Relaxed crystal structures

Cu11Mn13O32 (R32), relaxed in r2SCAN+U:
{"group": "R32", "cell": {"a": 11.781, "c": 14.35}, "sites": [["Cu", "9e", 0.7513, 0, 0.5], ["Cu", "6c", 0, 0, 0.3864], ["Cu", "18f", 0.826, 0.1554, 0.0401], ["Mn", "3a", 0, 0, 0], ["Mn", "9e", 0.2595, 0, 0.5], ["Mn", "9d", 0.4957, 0, 0], ["Mn", "18f", 0.0777, 0.1644, 0.1716], ["O", "6c", 0, 0, 0.2432], ["O", "18f", 0.242, 0.9868, 0.2486], ["O", "18f", 0.4398, 0.5824, 0.0892], ["O", "18f", 0.9741, 0.743, 0.7503], ["O", "18f", 0.3139, 0.1376, 0.9041], ["O", "18f", 0.9297, 0.8474, 0.1027]]}

CuMn2O4 (P4332), relaxed in r2SCAN+U:
{"group": "P4_332", "cell": {"a": 8.36}, "sites": [["Cu", "8c", 0.0111, 0.0111, 0.0111], ["Mn", "4b", 0.625, 0.625, 0.625], ["Mn", "12d", 0.125, 0.3864, 0.8636], ["O", "8c", 0.3812, 0.3812, 0.3812], ["O", "24e", 0.1603, 0.8536, 0.119]]}
